Relaxed structures: P6/mmm SrPd5(0001) on I4/mmm Sr2ZnN2(001)

3 cells of SrPd5(0001) on 5 of Sr2ZnN2(001), with [11-20] along [1-10]; the film is strained by +0.8% and −3.0% in the plane and +1.1% along its normal. The learned potential PET-MAD placed the film on the substrate, for up to three pairs of terminations. DFT then relaxed up to 6 Å on each side of the interface, with the rest of the substrate held and the rest of the film rigid, and the same atoms of each slab alone.

The interface (40 N, 45 Pd, 49 Sr and 20 Zn atoms), relaxed in r2SCAN+rVV10:
154
Lattice="3.8412 3.8412 0 -11.5236 7.6824 0 0 0 50.4" pbc="T T F"
Sr -3.836 3.843 6.982
Sr 0.005 3.843 6.982
Sr -11.518 7.684 6.982
Sr -7.677 7.684 6.982
Sr -3.836 7.684 6.982
N -1.917 1.92 7.271
N -5.758 5.762 7.271
N -1.917 5.762 7.271
N -9.6 9.603 7.271
N -5.758 9.603 7.271
Zn -1.919 1.922 9.092
Zn 1.922 1.922 9.092
Zn -5.76 5.763 9.092
Zn -1.919 5.763 9.092
Zn -5.76 9.604 9.092
N -1.921 1.92 10.916
N 1.92 1.92 10.916
N -5.763 5.762 10.916
N -1.921 5.762 10.916
N -5.763 9.603 10.916
Sr -3.845 3.841 11.098
Sr -0.004 3.841 11.098
Sr 3.837 3.841 11.098
Sr -7.686 7.682 11.098
Sr -3.845 7.682 11.098
Sr -1.921 1.921 13.442
Sr 1.921 1.921 13.442
Sr -5.762 5.762 13.442
Sr -1.921 5.762 13.442
Sr -5.762 9.603 13.442
N 0 0 13.638
N -3.841 3.841 13.638
N 0 3.841 13.638
N -7.682 7.682 13.638
N -3.841 7.682 13.638
Zn 0 0 15.464
Zn -3.841 3.841 15.464
Zn 0 3.841 15.464
Zn -7.682 7.682 15.464
Zn -3.841 7.682 15.464
N 0 0 17.291
N -3.841 3.841 17.291
N 0 3.841 17.291
N -7.682 7.682 17.291
N -3.841 7.682 17.291
Sr -1.921 1.921 17.487
Sr 1.921 1.921 17.487
Sr -5.762 5.762 17.487
Sr -1.921 5.762 17.487
Sr -5.762 9.603 17.487
Sr 0 0 19.834
Sr -3.841 3.841 19.834
Sr 0 3.841 19.834
Sr -7.682 7.682 19.834
Sr -3.841 7.682 19.834
N -1.921 1.921 20.03
N 1.921 1.921 20.03
N -5.762 5.762 20.03
N -1.921 5.762 20.03
N -5.762 9.603 20.03
Zn -1.921 1.921 21.856
Zn 1.921 1.921 21.856
Zn -5.762 5.762 21.856
Zn -1.921 5.762 21.856
Zn -5.762 9.603 21.856
N -1.921 1.921 23.683
N 1.921 1.921 23.683
N -5.762 5.762 23.683
N -1.921 5.762 23.683
N -5.762 9.603 23.683
Sr 0 0 23.879
Sr -3.841 3.841 23.879
Sr 0 3.841 23.879
Sr -7.682 7.682 23.879
Sr -3.841 7.682 23.879
Sr -1.928 1.935 26.202
Sr -5.786 5.738 26.224
Sr -1.917 5.764 26.214
Sr -9.589 9.596 26.202
Sr -5.76 9.607 26.215
N 0.007 0.009 26.393
N -3.848 3.843 26.404
N 0.008 3.849 26.393
N -7.681 7.676 26.404
N -3.861 7.662 26.431
Zn -0.066 0.086 28.206
Zn 0.085 3.776 28.206
Zn -3.86 3.951 28.219
Zn -3.977 7.547 28.247
Zn -7.573 7.665 28.219
N -0.012 0.025 30.02
N 0.022 3.831 30.02
N -3.864 3.886 30.031
N -7.639 7.661 30.03
Sr -1.936 2.036 30.116
N -3.921 7.607 30.057
Sr -9.488 9.589 30.114
Sr -1.808 5.71 30.17
Sr -5.816 9.718 30.17
Sr -5.977 5.55 30.441
Pd 0.386 3.079 32.098
Pd 3.076 4.229 32.102
Pd -3.733 4.402 32.135
Pd -4.285 7.239 32.066
Pd -7.125 7.794 32.138
Pd 0.639 5.64 32.599
Pd -9.726 8.325 32.599
Pd -1.883 6.474 32.812
Pd -5.051 9.64 32.811
Pd -3.759 5.867 34.489
Pd -5.659 7.766 34.491
Pd 0.822 1.963 34.564
Pd 1.96 4.667 34.566
Pd -4.01 3.187 34.662
Sr -1.214 4.017 34.725
Sr -6.558 4.968 34.738
Pd -8.339 7.515 34.66
Sr -7.508 10.313 34.727
Pd -0.571 1.358 36.827
Pd 1.357 3.272 36.827
Pd 0.715 5.812 36.806
Pd -1.879 6.447 36.752
Pd -4.449 7.076 36.809
Pd -9.556 8.398 36.804
Pd -5.08 9.646 36.752
Pd -3.798 4.548 36.871
Pd -6.979 7.726 36.871
Pd 0.913 1.768 39.035
Pd -4.208 3.049 39.035
Sr -1.222 3.902 38.972
Pd 1.767 4.756 39.035
Sr -6.343 5.183 38.972
Pd -3.354 6.037 39.035
Pd -8.476 7.317 39.035
Pd -5.489 8.17 39.035
Sr -7.624 10.304 38.972
Pd -0.58 1.342 41.233
Pd 1.341 3.263 41.233
Pd -3.78 4.543 41.233
Pd 0.699 5.823 41.228
Pd -1.86 6.463 41.233
Pd -4.423 7.104 41.228
Pd -6.982 7.744 41.233
Pd -9.544 8.384 41.228
Pd -5.061 9.665 41.233
Sr -1.221 3.907 43.173
Sr -6.343 5.188 43.173
Sr -7.623 10.309 43.173
Pd 0.931 1.755 43.463
Pd -4.19 3.035 43.463
Pd 1.749 4.78 43.464
Pd -3.373 6.061 43.464
Pd -8.494 7.341 43.464
Pd -5.471 8.157 43.463

The strained slab of P6/mmm SrPd5(0001) alone (45 Pd and 9 Sr atoms), relaxed in r2SCAN+rVV10:
54
Lattice="3.8412 3.8412 0 -11.5236 7.6824 0 0 0 25.6" pbc="T T F"
Pd -0.594 1.323 7.338
Pd 1.321 3.249 7.344
Pd -3.801 4.529 7.344
Pd 0.688 5.812 7.289
Pd -1.875 6.444 7.338
Pd -4.434 7.092 7.289
Pd -6.997 7.725 7.337
Pd -9.555 8.373 7.289
Pd -5.082 9.651 7.346
Sr -1.236 3.887 9.36
Sr -6.359 5.167 9.359
Sr -7.637 10.29 9.361
Pd 0.912 1.734 9.519
Pd -4.21 3.014 9.519
Pd 1.738 4.76 9.518
Pd -3.385 6.04 9.518
Pd -8.503 7.323 9.519
Pd -5.493 8.133 9.519
Pd -0.596 1.327 11.688
Pd 1.325 3.247 11.686
Pd -3.798 4.527 11.686
Pd 0.684 5.808 11.705
Pd -1.877 6.448 11.688
Pd -4.438 7.088 11.705
Pd -6.998 7.728 11.689
Pd -9.559 8.368 11.705
Pd -5.078 9.649 11.685
Sr -1.238 3.886 13.837
Sr -6.359 5.166 13.837
Sr -7.64 10.288 13.837
Pd 0.897 1.752 13.899
Pd -4.225 3.033 13.899
Pd 1.751 4.74 13.9
Pd -3.37 6.02 13.9
Pd -8.492 7.301 13.9
Pd -5.505 8.154 13.899
Pd -0.596 1.325 16.098
Pd 1.325 3.247 16.098
Pd -3.796 4.527 16.098
Pd 0.683 5.807 16.093
Pd -1.876 6.447 16.098
Pd -4.439 7.087 16.093
Pd -6.998 7.727 16.098
Pd -9.56 8.368 16.093
Pd -5.077 9.649 16.098
Sr -1.237 3.891 18.038
Sr -6.359 5.171 18.038
Sr -7.639 10.293 18.038
Pd 0.915 1.739 18.328
Pd -4.206 3.019 18.328
Pd 1.733 4.764 18.329
Pd -3.389 6.044 18.329
Pd -8.51 7.325 18.329
Pd -5.487 8.141 18.328

The interface (40 N, 45 Pd, 49 Sr and 20 Zn atoms), relaxed in r2SCAN+rVV10:
154
Lattice="3.8412 3.8412 0 -11.5236 7.6824 0 0 0 50.4" pbc="T T F"
Sr -3.836 3.843 6.915
Sr 0.005 3.843 6.915
Sr -11.518 7.684 6.915
Sr -7.677 7.684 6.915
Sr -3.836 7.684 6.915
N -1.917 1.92 7.205
N -5.758 5.762 7.205
N -1.917 5.762 7.205
N -9.6 9.603 7.205
N -5.758 9.603 7.205
Zn -1.919 1.922 9.025
Zn 1.922 1.922 9.025
Zn -5.76 5.763 9.025
Zn -1.919 5.763 9.025
Zn -5.76 9.604 9.025
N -1.921 1.92 10.849
N 1.92 1.92 10.849
N -5.763 5.762 10.849
N -1.921 5.762 10.849
N -5.763 9.603 10.849
Sr -3.845 3.841 11.031
Sr -0.004 3.841 11.031
Sr 3.837 3.841 11.031
Sr -7.686 7.682 11.031
Sr -3.845 7.682 11.031
Sr -1.921 1.921 13.375
Sr 1.921 1.921 13.375
Sr -5.762 5.762 13.375
Sr -1.921 5.762 13.375
Sr -5.762 9.603 13.375
N 0 0 13.571
N -3.841 3.841 13.571
N 0 3.841 13.571
N -7.682 7.682 13.571
N -3.841 7.682 13.571
Zn 0 0 15.398
Zn -3.841 3.841 15.398
Zn 0 3.841 15.398
Zn -7.682 7.682 15.398
Zn -3.841 7.682 15.398
N 0 0 17.224
N -3.841 3.841 17.224
N 0 3.841 17.224
N -7.682 7.682 17.224
N -3.841 7.682 17.224
Sr -1.921 1.921 17.42
Sr 1.921 1.921 17.42
Sr -5.762 5.762 17.42
Sr -1.921 5.762 17.42
Sr -5.762 9.603 17.42
Sr 0 0 19.767
Sr -3.841 3.841 19.767
Sr 0 3.841 19.767
Sr -7.682 7.682 19.767
Sr -3.841 7.682 19.767
N -1.921 1.921 19.963
N 1.921 1.921 19.963
N -5.762 5.762 19.963
N -1.921 5.762 19.963
N -5.762 9.603 19.963
Zn -1.921 1.921 21.79
Zn 1.921 1.921 21.79
Zn -5.762 5.762 21.79
Zn -1.921 5.762 21.79
Zn -5.762 9.603 21.79
N -1.921 1.921 23.616
N 1.921 1.921 23.616
N -5.762 5.762 23.616
N -1.921 5.762 23.616
N -5.762 9.603 23.616
Sr 0 0 23.812
Sr -3.841 3.841 23.812
Sr 0 3.841 23.812
Sr -7.682 7.682 23.812
Sr -3.841 7.682 23.812
Sr -1.915 1.919 26.136
Sr -5.764 5.768 26.136
Sr -1.919 5.764 26.128
Sr 1.92 1.925 26.154
Sr -5.758 9.603 26.154
N 0 0.003 26.348
N -3.841 3.843 26.301
N 0.004 3.839 26.328
N -7.681 7.683 26.348
N -3.844 7.688 26.329
Zn -3.829 3.852 28.116
Zn -0.013 3.875 28.144
Zn -3.806 7.669 28.145
Zn -7.716 7.735 28.171
Zn -7.63 11.487 28.171
N -3.817 3.862 29.927
Sr -1.896 1.927 30.011
N 0.037 3.844 29.955
Sr -5.754 5.785 30.012
N -11.477 7.668 29.984
N -7.697 7.726 29.985
N -3.836 7.719 29.957
Sr -1.899 5.78 30.068
Sr 1.925 1.943 30.177
Sr -5.737 9.606 30.177
Pd -0.401 4.311 32.049
Pd -3.364 7.285 32.048
Pd -7.915 7.992 32.146
Pd -7.38 11.278 32.145
Pd -1.63 1.725 32.623
Sr -3.805 3.875 32.57
Pd -5.948 6.057 32.624
Sr 1.36 2.568 33.377
Sr -5.104 9.049 33.378
Pd -1.879 5.802 34.045
Pd -9.557 7.728 34.626
Pd -7.635 9.647 34.618
Pd -1.306 3.322 34.713
Pd -6.282 4.448 34.704
Pd 0.606 5.232 34.705
Pd -4.355 6.381 34.715
Pd -0.597 0.682 34.79
Pd -6.994 7.089 34.79
Pd -1.694 1.775 36.913
Pd -0.864 4.804 36.86
Pd -5.903 5.991 36.913
Pd -2.876 6.818 36.861
Pd -8.105 8.196 36.899
Pd -7.168 11.098 36.899
Sr -3.791 3.89 36.953
Sr 1.293 2.634 37.15
Sr -5.045 8.976 37.149
Pd -0.596 0.684 39.118
Pd -1.233 3.246 39.126
Pd -6.354 4.526 39.126
Pd 0.686 5.165 39.127
Pd -1.876 5.806 39.118
Pd -4.435 6.445 39.127
Pd -6.998 7.086 39.118
Pd -9.557 7.726 39.127
Pd -7.635 9.648 39.126
Pd -1.649 1.748 41.308
Pd -0.814 4.754 41.31
Pd -5.936 6.035 41.31
Pd -2.929 6.87 41.308
Pd -8.051 8.15 41.308
Pd -7.216 11.156 41.31
Sr 1.329 2.611 41.383
Sr -3.793 3.892 41.383
Sr -5.073 9.013 41.383
Pd -0.601 0.685 43.55
Pd -1.229 3.249 43.512
Pd -6.351 4.529 43.512
Pd 0.683 5.177 43.513
Pd -1.882 5.807 43.55
Pd -4.438 6.458 43.513
Pd -7.003 7.087 43.55
Pd -9.56 7.738 43.513
Pd -7.631 9.65 43.512

The strained slab of P6/mmm SrPd5(0001) alone (45 Pd and 9 Sr atoms), relaxed in r2SCAN+rVV10:
54
Lattice="3.8412 3.8412 0 -11.5236 7.6824 0 0 0 25.6" pbc="T T F"
Pd -1.638 1.736 7.242
Pd -0.82 4.765 7.242
Pd -5.942 6.046 7.242
Pd -2.919 6.858 7.242
Pd -8.04 8.138 7.242
Pd -7.222 11.167 7.242
Sr 1.331 2.611 7.55
Sr -3.79 3.891 7.55
Sr -5.071 9.012 7.55
Pd -0.59 0.689 9.499
Pd -1.23 3.25 9.491
Pd -6.351 4.53 9.491
Pd 0.691 5.171 9.489
Pd -1.87 5.811 9.499
Pd -4.431 6.451 9.489
Pd -6.992 7.091 9.499
Pd -9.553 7.731 9.489
Pd -7.632 9.652 9.491
Pd -1.661 1.753 11.697
Pd -0.8 4.745 11.697
Pd -5.921 6.025 11.697
Pd -2.941 6.874 11.697
Pd -8.063 8.155 11.697
Pd -7.202 11.147 11.697
Sr 1.331 2.608 11.763
Sr -3.791 3.889 11.763
Sr -5.071 9.01 11.763
Pd -0.591 0.686 13.895
Pd -1.228 3.248 13.903
Pd -6.35 4.528 13.903
Pd 0.691 5.167 13.904
Pd -1.872 5.807 13.895
Pd -4.431 6.447 13.904
Pd -6.993 7.088 13.895
Pd -9.552 7.728 13.904
Pd -7.63 9.65 13.903
Pd -1.644 1.75 16.086
Pd -0.81 4.756 16.087
Pd -5.931 6.037 16.087
Pd -2.925 6.872 16.086
Pd -8.046 8.152 16.086
Pd -7.212 11.158 16.087
Sr 1.333 2.613 16.161
Sr -3.788 3.894 16.161
Sr -5.069 9.015 16.161
Pd -0.597 0.687 18.327
Pd -1.225 3.25 18.289
Pd -6.346 4.531 18.289
Pd 0.688 5.179 18.291
Pd -1.877 5.808 18.327
Pd -4.434 6.46 18.291
Pd -6.999 7.089 18.327
Pd -9.555 7.74 18.291
Pd -7.627 9.652 18.289
